Relaxed point defects in ZnS2F2O6 (R-3)

Each is one defect in a periodic cell, named by the atoms that it adds and removes. Nearby atoms may have rearranged, and its site needn't be the most stable one. Unless it was free, the lattice is the bulk crystal's, which may come from another functional.

O in place of one Zn atom (F12O37S12Zn5, charge -1, atomic moments summing to 0.8 μB), loosely relaxed in r2SCAN+rVV10:
66
Lattice="-9.834 0 0 -4.917 -5.6777 -6.8545 -2.4585 -7.0971 6.8545" pbc="T T T"
O -11.51 -5.351 -5.701
O -6.72 -5.471 -5.257
F -14.779 -8.624 -3.765
F -9.855 -8.564 -3.7
F -11.808 -4.158 -3.682
F -7.708 -3.969 -3.709
F -9.821 -5.844 -3.085
F -4.852 -5.807 -3.051
O -10.98 -1.602 -1.746
S -2.557 -1.578 -1.679
S -12.283 -9.901 -1.563
S -7.357 -9.816 -1.638
S -7.252 -1.367 -1.648
S -4.903 -5.757 -1.503
S -9.82 -5.748 -1.527
O -8.209 -11.258 -1.442
O -12.838 -11.197 -1.302
O -8.198 -8.737 -1.274
O -7.919 -2.602 -1.277
O -6.033 -9.929 -1.165
O -10.89 -9.751 -1.212
O -13.109 -8.778 -1.189
O -8.423 -5.588 -1.215
O -10.641 -4.605 -1.24
O -5.732 -4.617 -1.225
O -3.202 -2.778 -1.159
O -5.873 -1.337 -1.182
O -10.395 -7.011 -1.126
O -5.491 -7.037 -1.148
O -3.523 -5.629 -1.109
O -7.67 -12.052 -0.542
Zn -7.414 -4.144 -0.074
Zn -12.258 -4.215 -0.004
Zn -4.896 -0.021 -0.018
Zn -9.925 -8.556 0.163
Zn -14.665 -8.475 0.162
O -11.3 -11.438 1.125
O -9.25 -10.176 1.142
O -6.812 -5.793 1.137
O -9.037 -3.989 1.136
O -11.202 -2.924 1.15
O -14.026 -10.039 1.17
O -6.596 -8.211 1.194
O -8.79 -7.208 1.208
O -6.295 -2.994 1.225
O -11.535 -8.219 1.347
O -11.678 -5.793 1.259
O -4.087 -4.002 1.268
O -9.185 -1.55 1.265
O -4.326 -1.578 1.288
O -3.865 -7.137 1.37
S -7.39 -7.05 1.517
S -9.797 -2.797 1.501
S -9.935 -11.38 1.621
S -14.66 -11.274 1.641
O -6.236 -11.284 1.624
S -4.908 -2.857 1.579
S -12.29 -7.03 1.66
F -7.377 -6.986 3.075
F -12.248 -6.976 3.211
F -9.518 -8.638 3.645
F -5.492 -8.698 3.665
F -2.421 -4.175 3.675
F -7.347 -4.144 3.73
O -10.448 -7.268 5.337
O -5.63 -7.459 5.681

O in place of one S atom (F12O37S11Zn6, charge +2), loosely relaxed in r2SCAN+rVV10:
66
Lattice="-9.834 0 0 -4.917 -5.6777 -6.8545 -2.4585 -7.0971 6.8545" pbc="T T T"
O -11.478 -5.512 -5.665
S -12.301 -4.388 -5.295
O -6.806 -5.552 -5.118
F -5.763 -5.51 -4.114
F -9.885 -8.605 -3.799
F -14.621 -8.29 -3.7
F -12.445 -4.51 -3.75
F -7.718 -4.049 -3.533
F -9.899 -5.572 -3.125
S -7.237 -1.49 -1.694
S -9.904 -5.618 -1.567
S -12.286 -9.971 -1.492
S -7.364 -9.913 -1.518
S -2.396 -1.403 -1.479
O -5.535 -4.574 -1.351
O -5.831 -1.418 -1.381
O -10.481 -6.907 -1.279
O -5.55 -6.841 -1.29
O -4.888 -5.712 -1.284
O -7.877 -2.722 -1.3
O -12.866 -11.254 -1.18
O -5.965 -9.733 -1.212
O -8.194 -8.78 -1.196
O -13.413 -5.719 -1.204
O -8.509 -5.482 -1.219
O -10.731 -4.498 -1.192
O -2.989 -2.679 -1.16
O -10.814 -1.319 -1.198
O -7.93 -11.186 -1.128
O -10.898 -9.831 -1.117
O -13.116 -8.841 -1.143
Zn -9.855 -8.408 -0.089
Zn -4.959 -0.109 -0.095
Zn -7.544 -4.22 0.066
Zn -14.667 -8.692 0.157
Zn -2.378 -4.123 0.169
O -6.764 -5.83 1.019
O -16.124 -11.543 1.084
O -4.144 -4.032 1.142
O -6.331 -2.99 1.121
O -9.197 -1.532 1.116
O -11.272 -11.487 1.23
O -11.431 -8.228 1.219
O -6.539 -8.236 1.162
O -13.658 -7.248 1.185
O -8.751 -7.23 1.171
O -11.702 -5.816 1.174
O -4.346 -1.603 1.203
O -9.092 -3.953 1.309
O -14.133 -10.193 1.383
O -9.195 -10.158 1.389
O -1.402 -2.829 1.377
S -12.266 -7.092 1.535
S -7.347 -7.079 1.461
S -4.944 -2.88 1.504
S -9.813 -2.738 1.61
S -10.017 -11.218 1.809
F -7.31 -6.983 3.009
F -12.271 -7.071 3.088
F -9.729 -8.617 3.608
F -4.934 -8.432 3.827
F -7.352 -4.269 3.81
F -2.465 -4.289 3.783
O -10.438 -7.388 5.467
O -5.596 -7.348 5.828
Zn -12.041 -7.142 6.589

O in place of one S atom (F12O37S11Zn6, charge -2), loosely relaxed in r2SCAN+rVV10:
66
Lattice="-9.834 0 0 -4.917 -5.6777 -6.8545 -2.4585 -7.0971 6.8545" pbc="T T T"
Zn -4.822 -5.807 -6.023
O -6.816 -5.386 -5.769
O -11.509 -5.216 -5.625
F -4.736 -5.754 -4.149
F -12.365 -3.916 -3.868
F -9.969 -8.447 -3.673
F -7.454 -4.327 -3.735
F -9.955 -5.789 -3.176
S -12.281 -9.923 -1.572
S -7.365 -9.828 -1.551
S -9.892 -5.712 -1.609
O -4.897 -5.639 -1.574
O -8.48 -5.613 -1.352
S -7.407 -1.488 -1.439
S -2.437 -1.336 -1.436
O -5.959 -9.59 -1.326
O -13.05 -8.739 -1.311
O -10.686 -4.554 -1.311
O -7.86 -2.842 -1.26
O -12.921 -11.172 -1.243
O -7.877 -11.107 -1.197
O -10.898 -9.838 -1.171
O -8.199 -8.699 -1.165
O -10.48 -6.963 -1.188
O -3.055 -2.618 -1.181
O -5.421 -4.389 -1.122
O -6.003 -1.298 -1.13
O -5.753 -6.674 -1.038
O -13.401 -5.834 -1.034
O -1.095 -1.185 -0.981
Zn -4.854 -8.18 -0.172
Zn -7.127 -4.566 -0.171
Zn -2.696 -4.338 -0.14
Zn -12.354 -12.749 0.029
Zn -9.827 -8.501 0.027
O -6.233 -11.143 0.949
O -9.029 -4.402 1.035
O -9.067 -2.018 1.047
O -14.03 -9.881 1.07
O -11.171 -3.209 1.086
O -6.529 -8.247 1.215
O -11.705 -5.835 1.198
O -6.319 -3.046 1.204
O -11.377 -11.365 1.268
O -9.319 -10.065 1.295
O -11.485 -8.245 1.252
O -8.75 -7.269 1.294
O -4.416 -1.534 1.273
S -14.717 -11.091 1.431
O -3.849 -7.234 1.419
O -4.057 -3.926 1.395
S -9.765 -3.221 1.396
O -6.796 -5.844 1.455
S -9.963 -11.326 1.566
S -7.356 -7.155 1.649
S -12.269 -7.086 1.621
S -4.959 -2.83 1.613
F -9.757 -3.244 2.966
F -7.369 -7.298 3.211
F -12.142 -7.034 3.182
F -7.285 -4.295 3.722
F -2.549 -4.112 3.728
F -9.89 -8.425 3.845
F -4.766 -8.41 3.85
O -5.791 -7.321 5.661
O -10.723 -7.537 5.877

O in place of one S atom (F12O37S11Zn6, charge +1, atomic moments summing to 0.9 μB), loosely relaxed in r2SCAN+rVV10:
66
Lattice="-9.834 0 0 -4.917 -5.6777 -6.8545 -2.4585 -7.0971 6.8545" pbc="T T T"
O -11.473 -5.436 -5.676
O -6.83 -5.563 -4.939
F -5.755 -5.418 -3.976
F -14.695 -8.483 -3.814
F -12.403 -4.334 -3.804
F -9.883 -8.502 -3.746
F -7.835 -3.954 -3.508
F -9.908 -5.647 -3.174
S -7.212 -1.463 -1.676
S -9.912 -5.65 -1.609
S -12.244 -9.971 -1.517
S -7.376 -9.94 -1.536
S -2.396 -1.376 -1.502
O -5.975 -9.766 -1.255
O -10.5 -6.93 -1.291
O -8.519 -5.529 -1.267
O -10.736 -4.518 -1.271
O -7.866 -2.682 -1.284
O -5.811 -1.396 -1.348
O -12.84 -11.248 -1.206
O -7.932 -11.22 -1.151
O -13.06 -8.83 -1.198
O -8.2 -8.812 -1.179
O -5.496 -6.911 -1.217
O -3.585 -5.593 -1.202
O -5.678 -4.591 -1.243
O -3.007 -2.643 -1.217
O -10.81 -1.308 -1.231
O -10.859 -9.852 -1.118
O -4.922 -5.698 -0.935
Zn -9.853 -8.406 -0.086
Zn -4.951 -0.087 -0.076
Zn -14.708 -8.502 0
Zn -7.352 -4.309 -0.038
Zn -2.514 -4.257 0.005
O -16.14 -11.529 1.072
O -9.024 -3.955 1.117
O -9.274 -1.532 1.127
O -11.249 -11.517 1.225
O -14.169 -10.116 1.218
O -11.425 -8.264 1.228
O -6.55 -8.271 1.21
O -8.76 -7.263 1.197
O -6.786 -5.852 1.184
O -11.672 -5.846 1.191
O -4.125 -3.986 1.24
O -11.236 -2.958 1.197
O -6.323 -2.956 1.171
O -4.337 -1.564 1.218
O -13.642 -7.264 1.255
O -9.17 -10.196 1.428
S -14.764 -11.397 1.498
S -7.363 -7.125 1.535
S -9.83 -2.82 1.485
S -12.243 -7.115 1.562
S -4.938 -2.836 1.552
S -10.024 -11.229 1.858
F -12.213 -7.101 3.123
F -7.366 -7.103 3.093
F -9.682 -8.583 3.622
F -4.934 -8.361 3.803
F -7.272 -4.289 3.783
F -2.525 -4.293 3.764
O -10.409 -7.355 5.482
O -5.58 -7.319 5.833
Zn -12.03 -7.164 6.609

O in place of one S atom (F12O37S11Zn6, charge -1, atomic moments summing to 0.9 μB), loosely relaxed in r2SCAN+rVV10:
66
Lattice="-9.834 0 0 -4.917 -5.6777 -6.8545 -2.4585 -7.0971 6.8545" pbc="T T T"
O -6.779 -5.417 -5.682
O -11.454 -5.308 -5.65
Zn -4.856 -5.73 -5.504
F -14.669 -8.785 -3.807
F -12.191 -4.042 -3.812
F -9.921 -8.483 -3.715
F -4.75 -5.748 -3.659
F -7.532 -4.264 -3.748
F -9.949 -5.743 -3.161
S -12.284 -9.932 -1.599
S -7.377 -9.85 -1.553
S -9.903 -5.703 -1.598
S -7.379 -1.458 -1.522
S -2.434 -1.401 -1.506
O -12.909 -11.189 -1.275
O -5.964 -9.648 -1.286
O -13.071 -8.76 -1.313
O -4.91 -5.664 -1.343
O -8.499 -5.58 -1.309
O -10.713 -4.556 -1.275
O -7.892 -2.797 -1.291
O -7.928 -11.106 -1.204
O -10.899 -9.832 -1.213
O -8.173 -8.683 -1.19
O -10.483 -6.967 -1.214
O -3.103 -2.664 -1.218
O -5.959 -1.356 -1.217
O -5.664 -6.78 -1.133
O -13.409 -5.763 -1.063
O -5.511 -4.451 -1.085
O -1.084 -1.303 -1.091
Zn -4.883 -8.392 -0.098
Zn -7.323 -4.358 -0.11
Zn -2.582 -4.237 -0.078
Zn -9.821 -8.525 -0.017
O -16.032 -11.239 1.104
O -14.001 -9.967 1.098
O -9.05 -4.259 1.106
O -9.109 -1.87 1.118
O -11.365 -11.411 1.184
O -9.315 -10.092 1.247
O -11.484 -8.221 1.205
O -6.538 -8.247 1.212
O -8.75 -7.25 1.232
O -11.731 -5.811 1.163
O -6.777 -5.833 1.24
O -11.197 -3.099 1.2
O -6.333 -3.002 1.197
O -4.382 -1.556 1.238
O -13.698 -7.227 1.271
O -4.103 -3.966 1.301
S -9.978 -11.333 1.548
S -14.639 -11.194 1.486
S -9.79 -3.088 1.49
S -12.293 -7.078 1.555
S -7.355 -7.114 1.564
S -4.954 -2.835 1.575
F -7.346 -7.129 3.126
F -12.24 -7.044 3.111
F -7.306 -4.28 3.692
F -2.499 -4.123 3.725
F -9.845 -8.475 3.756
F -4.852 -8.488 3.772
O -5.743 -7.353 5.623
O -10.64 -7.473 5.768
Zn -7.398 -7.13 6.768

Zn in place of one F atom (F11O36S12Zn7, charge -1), loosely relaxed in r2SCAN+rVV10:
66
Lattice="-9.834 0 0 -4.917 -5.6777 -6.8545 -2.4585 -7.0971 6.8545" pbc="T T T"
Zn -14.695 -5.677 -6.826
Zn -9.87 -5.632 -6.746
O -11.464 -5.246 -5.421
S -7.721 -4.049 -4.876
Zn -4.856 -5.778 -4.494
O -7.083 -5.226 -4.382
O -14.274 -8.004 -4.273
O -3.344 -4.023 -4.217
F -10.909 -3.489 -3.883
F -9.924 -8.621 -3.811
F -8.325 -3.396 -3.594
F -9.946 -5.912 -3.16
S -4.913 -5.682 -2.033
S -12.256 -9.95 -1.592
S -7.472 -9.945 -1.573
S -9.849 -5.77 -1.602
O -5.737 -4.504 -1.576
O -5.55 -6.928 -1.477
S -2.401 -1.365 -1.488
O -6.058 -9.807 -1.359
O -13.379 -5.559 -1.43
O -8.437 -5.599 -1.384
O -12.845 -11.22 -1.26
O -13.071 -8.795 -1.319
O -10.649 -4.608 -1.315
O -10.813 -1.314 -1.261
O -8.021 -11.228 -1.224
O -10.873 -9.81 -1.209
O -3.012 -2.647 -1.244
O -7.92 -2.505 -1.228
O -5.898 -1.188 -1.157
O -8.247 -8.812 -1.13
O -10.404 -7.013 -1.135
Zn -4.986 -8.37 -0.27
Zn -7.228 -4.288 -0.301
Zn -12.374 -4.354 -0.197
Zn -9.842 -8.587 0.114
O -14.311 -10.029 0.897
O -8.916 -4.036 0.895
O -6.58 -8.231 1.101
O -11.76 -5.894 1.084
O -6.767 -5.813 1.079
O -4.101 -3.997 1.136
O -6.302 -2.984 1.069
O -11.348 -11.354 1.162
O -11.544 -8.302 1.239
O -13.747 -7.281 1.173
O -8.768 -7.192 1.219
O -11.165 -3.212 1.231
O -4.331 -1.58 1.243
O -9.299 -10.129 1.434
S -12.356 -7.134 1.498
S -7.349 -7.068 1.465
S -4.928 -2.871 1.483
S -9.85 -3.424 1.797
S -14.416 -11.054 1.893
F -10.051 -4.561 2.874
F -7.266 -7.04 3.029
F -12.348 -7.048 3.062
F -7.276 -4.309 3.698
F -2.716 -4.218 3.726
F -9.676 -8.28 3.76
F -4.993 -8.295 3.812
S -9.751 -8.347 5.322
O -10.532 -7.187 5.655
O -5.593 -7.336 5.886

Zn in place of one F atom (F11O36S12Zn7, charge -3), loosely relaxed in r2SCAN+rVV10:
66
Lattice="-9.834 0 0 -4.917 -5.6777 -6.8545 -2.4585 -7.0971 6.8545" pbc="T T T"
Zn -14.52 -5.558 -6.704
O -11.509 -5.304 -5.635
O -6.525 -5.286 -5.626
F -14.383 -8.578 -3.817
F -9.957 -8.325 -3.779
F -7.322 -4.087 -3.743
Zn -7.137 -7.122 -3.447
F -9.897 -5.472 -3.085
F -12.694 -4.644 -2.707
S -7.481 -10.03 -1.656
S -12.182 -9.886 -1.721
O -15.898 -9.912 -1.639
S -4.962 -6.005 -1.646
S -7.288 -1.399 -1.615
O -12.752 -11.183 -1.47
O -12.999 -8.743 -1.462
S -9.805 -5.606 -1.532
O -5.75 -4.717 -1.402
S -2.437 -1.261 -1.388
O -10.811 -9.768 -1.273
O -10.423 -6.884 -1.27
O -8.4 -5.559 -1.254
O -7.852 -2.685 -1.311
O -5.904 -1.23 -1.255
O -8.195 -8.851 -1.208
O -8.026 -11.267 -1.147
O -1.035 -1.176 -1.088
O -5.81 -7.152 -1.04
O -10.532 -4.469 -1.034
O -3.075 -2.472 -0.952
Zn -12.548 -4.424 -0.838
O -3.82 -5.957 -0.613
Zn -7.114 -4.33 -0.096
Zn -9.823 -8.447 -0.035
Zn -4.887 -8.43 0.007
Zn -12.439 -12.553 0.056
O -14.111 -10.105 0.572
O -8.775 -3.998 1.087
O -6.259 -2.876 1.073
O -9.065 -1.592 1.118
O -11.174 -11.334 1.217
O -6.293 -11.32 1.244
O -9.173 -9.97 1.2
O -11.45 -8.289 1.166
O -8.736 -7.137 1.155
O -11.006 -3.056 1.232
O -4.37 -1.377 1.202
O -11.75 -5.888 1.306
O -6.695 -5.843 1.317
O -4.019 -3.789 1.254
O -6.604 -8.279 1.382
S -9.778 -11.231 1.545
S -9.618 -2.885 1.464
S -4.887 -2.691 1.5
S -14.662 -11.091 1.628
O -13.655 -7.425 1.593
S -7.361 -7.083 1.605
S -12.243 -7.172 1.665
F -11.996 -7.246 3.231
F -7.503 -7.037 3.171
F -7.118 -4.224 3.566
F -9.698 -8.497 3.663
F -2.948 -4.447 3.673
F -4.917 -8.467 3.899
O -10.587 -7.37 5.539
O -5.681 -7.184 5.732

Zn in place of one F atom (F11O36S12Zn7, charge +2, atomic moments summing to 0.7 μB), loosely relaxed in r2SCAN+rVV10:
66
Lattice="-9.834 0 0 -4.917 -5.6777 -6.8545 -2.4585 -7.0971 6.8545" pbc="T T T"
O -11.396 -5.446 -5.553
O -14.306 -7.204 -5.303
O -6.449 -5.297 -5.293
O -13.641 -4.557 -5.323
S -12.175 -4.312 -5.171
Zn -4.905 -5.68 -4.106
F -9.829 -8.594 -3.818
F -14.85 -8.736 -3.612
F -12.067 -4.242 -3.62
F -7.512 -4.06 -3.609
F -9.806 -5.626 -3.116
S -4.931 -5.691 -1.673
S -9.829 -5.641 -1.557
S -12.288 -9.957 -1.514
S -7.439 -9.932 -1.497
S -2.415 -1.462 -1.536
S -7.344 -1.386 -1.522
O -5.536 -6.984 -1.377
O -13.339 -5.568 -1.388
O -5.746 -4.515 -1.389
O -5.932 -1.31 -1.264
O -12.861 -11.233 -1.152
O -6.04 -9.862 -1.155
O -10.904 -9.793 -1.15
O -13.133 -8.823 -1.212
O -8.215 -8.76 -1.208
O -10.432 -6.911 -1.248
O -8.434 -5.52 -1.207
O -10.633 -4.494 -1.204
O -3.05 -2.721 -1.248
O -7.978 -2.63 -1.167
O -8.075 -11.172 -1.08
O -10.851 -1.413 -1.139
Zn -4.857 -0.049 -0.05
Zn -14.768 -8.543 -0.022
Zn -9.872 -8.427 0
Zn -12.295 -4.283 -0.027
Zn -7.381 -4.248 -0.012
O -6.575 -8.235 1.15
O -13.724 -7.211 1.131
O -6.749 -5.815 1.125
O -4.153 -4.033 1.093
O -6.32 -2.948 1.142
O -11.161 -11.528 1.227
O -14.22 -10.129 1.225
O -11.523 -8.245 1.228
O -8.763 -7.177 1.211
O -11.73 -5.828 1.166
O -9.034 -3.917 1.227
O -4.295 -1.605 1.176
O -9.249 -10.006 1.303
O -1.461 -2.994 1.302
S -12.337 -7.09 1.518
S -7.356 -7.071 1.506
S -4.918 -2.871 1.485
S -9.849 -11.241 1.694
S -9.924 -2.913 1.694
F -12.385 -7.057 3.075
F -7.301 -7.056 3.06
F -4.828 -8.51 3.769
F -9.909 -8.421 3.786
F -7.355 -4.307 3.784
F -2.527 -4.348 3.807
O -5.613 -7.382 5.69
O -10.538 -7.306 5.77
Zn -12.288 -7.103 6.617

Zn in place of one O atom (F12O35S12Zn7, charge +2), loosely relaxed in r2SCAN+rVV10:
66
Lattice="-9.834 0 0 -4.917 -5.6777 -6.8545 -2.4585 -7.0971 6.8545" pbc="T T T"
O -11.397 -5.639 -5.729
O -6.644 -5.304 -5.75
S -12.06 -4.434 -5.253
F -7.413 -4.229 -3.784
F -9.752 -8.548 -3.723
F -14.897 -8.367 -3.743
F -12.199 -4.653 -3.697
F -4.91 -5.319 -3.185
F -9.776 -5.732 -3.065
F -12.669 -9.479 -2.805
S -7.293 -9.929 -1.631
S -4.957 -5.509 -1.645
S -7.443 -1.489 -1.604
S -2.409 -1.462 -1.602
O -5.589 -6.813 -1.51
S -9.834 -5.707 -1.505
S -12.326 -10.051 -1.426
O -8.095 -8.76 -1.352
O -6.016 -1.452 -1.385
O -15.726 -9.769 -1.298
O -3.007 -2.723 -1.257
O -10.849 -1.301 -1.288
O -7.881 -11.167 -1.193
O -10.929 -9.796 -1.218
O -10.46 -6.976 -1.177
O -3.577 -5.513 -1.231
O -10.653 -4.563 -1.206
O -5.756 -4.413 -1.18
O -8.08 -2.714 -1.194
O -8.454 -5.594 -1.114
O -13.158 -9.247 -0.49
Zn -5.166 -8.219 -0.258
Zn -9.671 -8.481 -0.158
Zn -4.909 -0.326 -0.17
Zn -2.462 -4.261 -0.005
Zn -7.424 -4.216 0.071
O -15.87 -11.341 1.131
O -6.62 -8.261 1.11
O -11.318 -11.397 1.212
O -9.353 -9.973 1.209
O -8.828 -7.26 1.222
O -4.046 -7.238 1.207
O -11.779 -5.962 1.186
O -6.843 -5.846 1.245
O -4.094 -4.076 1.241
O -1.425 -2.926 1.151
O -4.258 -1.656 1.191
O -9.307 -1.475 1.216
O -9.038 -3.892 1.31
O -6.28 -3.001 1.272
S -9.868 -11.275 1.525
Zn -12.753 -9.992 1.463
S -7.425 -7.127 1.541
O -11.767 -8.337 1.645
S -4.875 -2.909 1.577
S -9.888 -2.755 1.559
S -12.531 -7.065 1.683
F -7.385 -7.226 3.084
F -12.689 -6.831 3.199
F -10.027 -8.604 3.698
F -4.876 -8.599 3.675
F -2.374 -4.332 3.679
O -7.827 -5.739 5.419
O -10.595 -7.376 5.624
O -5.686 -7.409 5.574
Zn -12.236 -7.083 6.803

Zn in place of one O atom (F12O35S12Zn7, charge -2), loosely relaxed in r2SCAN+rVV10:
66
Lattice="-9.834 0 0 -4.917 -5.6777 -6.8545 -2.4585 -7.0971 6.8545" pbc="T T T"
O -11.607 -5.356 -5.896
O -6.605 -5.411 -5.689
S -12.416 -4.497 -4.976
F -14.937 -8.484 -3.856
F -9.789 -8.419 -3.788
F -12.582 -5.731 -3.803
F -7.349 -4.287 -3.76
F -9.703 -5.706 -3.232
F -5.173 -5.841 -2.973
S -12.159 -9.868 -1.748
O -12.899 -8.662 -1.721
S -9.83 -5.673 -1.671
S -7.382 -9.963 -1.631
S -7.383 -1.476 -1.588
O -15.807 -9.935 -1.503
O -12.866 -11.072 -1.355
O -10.411 -6.952 -1.369
S -5.018 -5.777 -1.411
O -10.676 -4.536 -1.418
O -3.106 -2.581 -1.345
O -1.143 -1.165 -1.265
O -8.03 -11.199 -1.218
O -10.816 -9.825 -1.19
O -8.099 -8.779 -1.198
O -3.597 -5.569 -1.21
O -8.464 -5.517 -1.241
O -7.953 -2.732 -1.178
O -5.997 -1.29 -1.244
O -5.778 -4.572 -1.099
O -5.54 -7.006 -0.945
Zn -2.526 -4.197 -0.203
Zn -9.8 -8.489 -0.079
Zn -17.139 -12.686 -0.012
Zn -12.43 -12.599 -0.047
Zn -7.395 -4.306 0.075
Zn -14.29 -9.232 0.728
O -11.486 -7.998 1.018
O -11.498 -5.587 0.989
O -1.434 -2.888 1.006
O -8.854 -7.167 1.126
O -4.104 -3.881 1.146
O -9.245 -1.577 1.126
O -4.382 -1.477 1.142
O -11.239 -11.452 1.213
O -9.251 -10.075 1.214
O -9.1 -3.987 1.188
O -6.331 -2.926 1.222
O -6.844 -5.853 1.291
O -6.452 -11.578 1.37
S -9.899 -2.813 1.446
S -9.835 -11.352 1.527
O -6.725 -8.284 1.508
S -4.928 -2.755 1.501
S -7.495 -7.101 1.632
S -12.065 -6.788 1.566
O -3.641 -6.794 1.728
Zn -12.747 -9.833 2.893
F -11.474 -6.741 3.026
F -7.733 -6.948 3.187
F -6.946 -4.449 3.578
F -9.784 -8.694 3.705
F -5.093 -8.206 3.734
F -2.738 -4.278 3.661
S -5.001 -8.366 5.286
O -10.691 -7.436 5.493
O -5.805 -7.263 5.736

Zn in place of one O atom (F12O35S12Zn7, charge +1, atomic moments summing to 0.6 μB), loosely relaxed in r2SCAN+rVV10:
66
Lattice="-9.834 0 0 -4.917 -5.6777 -6.8545 -2.4585 -7.0971 6.8545" pbc="T T T"
O -11.495 -5.514 -5.812
O -6.612 -5.415 -5.742
F -9.81 -8.568 -3.762
F -14.898 -8.402 -3.79
F -7.372 -4.326 -3.782
F -12.357 -4.687 -3.748
F -4.968 -5.503 -3.183
F -9.783 -5.777 -3.106
F -12.686 -9.419 -2.749
S -7.37 -9.906 -1.586
S -4.964 -5.59 -1.635
S -7.417 -1.508 -1.642
S -2.446 -1.402 -1.613
S -9.853 -5.709 -1.546
S -12.367 -10.014 -1.356
O -5.563 -6.891 -1.392
O -7.94 -11.186 -1.26
O -3.573 -5.528 -1.266
O -10.657 -4.542 -1.29
O -3.037 -2.685 -1.327
O -6.007 -1.436 -1.347
O -1.047 -1.277 -1.3
O -10.96 -9.786 -1.167
O -5.97 -9.764 -1.246
O -8.181 -8.769 -1.222
O -10.483 -6.962 -1.186
O -8.472 -5.599 -1.15
O -5.77 -4.478 -1.218
O -8.051 -2.738 -1.237
O -13.182 -9.236 -0.432
Zn -5.083 -8.307 -0.134
Zn -2.485 -4.215 -0.086
Zn -4.97 -0.186 -0.118
Zn -9.814 -8.485 -0.022
Zn -7.44 -4.246 0.032
O -16.113 -11.484 1.121
O -1.433 -2.92 1.105
O -11.269 -11.462 1.207
O -9.275 -10.082 1.206
O -6.539 -8.252 1.217
O -8.765 -7.274 1.249
O -3.874 -7.184 1.224
O -11.704 -5.782 1.155
O -6.801 -5.841 1.213
O -4.128 -4.029 1.167
O -6.328 -2.993 1.226
O -9.258 -1.555 1.152
O -4.329 -1.614 1.186
O -9.08 -3.972 1.267
O -11.495 -8.188 1.368
S -14.702 -11.44 1.534
S -9.828 -11.372 1.514
S -4.924 -2.884 1.534
S -9.889 -2.801 1.51
S -7.372 -7.113 1.57
S -12.327 -6.996 1.585
Zn -12.531 -10.001 2.247
F -7.353 -7.124 3.119
F -12.36 -6.898 3.136
F -9.903 -8.679 3.648
F -4.939 -8.443 3.672
F -2.454 -4.197 3.713
O -7.862 -5.706 5.415
O -10.628 -7.412 5.502
O -5.716 -7.372 5.63
Zn -12.224 -7.09 6.778

Zn in place of one O atom (F12O35S12Zn7, charge -1, atomic moments summing to 0.5 μB), loosely relaxed in r2SCAN+rVV10:
66
Lattice="-9.834 0 0 -4.917 -5.6777 -6.8545 -2.4585 -7.0971 6.8545" pbc="T T T"
O -11.56 -5.432 -5.858
O -6.607 -5.381 -5.701
O -13.761 -4.578 -5.401
S -12.402 -4.778 -4.834
F -14.877 -8.488 -3.835
F -9.758 -8.462 -3.788
F -12.584 -6.084 -3.844
F -7.359 -4.262 -3.766
F -9.706 -5.684 -3.235
F -5.178 -5.932 -2.923
S -12.212 -9.868 -1.679
S -9.829 -5.646 -1.674
S -7.36 -9.894 -1.551
S -7.385 -1.461 -1.591
O -12.99 -8.681 -1.543
O -10.424 -6.917 -1.356
S -4.97 -5.804 -1.377
O -10.669 -4.497 -1.44
O -12.869 -11.095 -1.278
O -15.789 -9.82 -1.272
O -3.066 -2.591 -1.349
O -5.988 -1.294 -1.278
O -1.093 -1.176 -1.285
O -7.98 -11.153 -1.202
O -10.84 -9.787 -1.212
O -8.13 -8.732 -1.177
O -3.553 -5.561 -1.232
O -8.463 -5.507 -1.239
O -7.951 -2.72 -1.18
O -5.763 -4.632 -1.071
O -5.437 -7.048 -0.852
Zn -2.483 -4.18 -0.184
Zn -12.373 -12.682 -0.057
Zn -9.844 -8.449 -0.052
Zn -17.146 -12.698 -0.006
Zn -7.403 -4.285 0.073
Zn -14.613 -8.896 0.297
O -11.469 -5.59 1.015
O -11.484 -8.002 1.112
O -4.082 -3.913 1.138
O -1.438 -2.888 1.062
O -9.244 -1.59 1.114
O -4.341 -1.507 1.146
O -11.254 -11.437 1.209
O -9.268 -10.05 1.203
O -8.848 -7.165 1.174
O -9.104 -4 1.185
O -6.304 -2.938 1.219
O -6.844 -5.829 1.308
O -6.687 -8.261 1.399
S -9.846 -11.328 1.524
S -9.89 -2.823 1.462
S -4.899 -2.785 1.502
S -7.474 -7.09 1.623
S -12.074 -6.763 1.602
O -3.657 -6.759 1.693
Zn -13.183 -9.693 2.095
F -11.562 -6.702 3.085
F -7.628 -7.026 3.186
F -7.117 -4.37 3.626
F -9.846 -8.66 3.701
F -5.019 -8.257 3.704
F -2.534 -4.195 3.735
S -4.95 -8.384 5.262
O -10.669 -7.409 5.53
O -5.758 -7.272 5.686
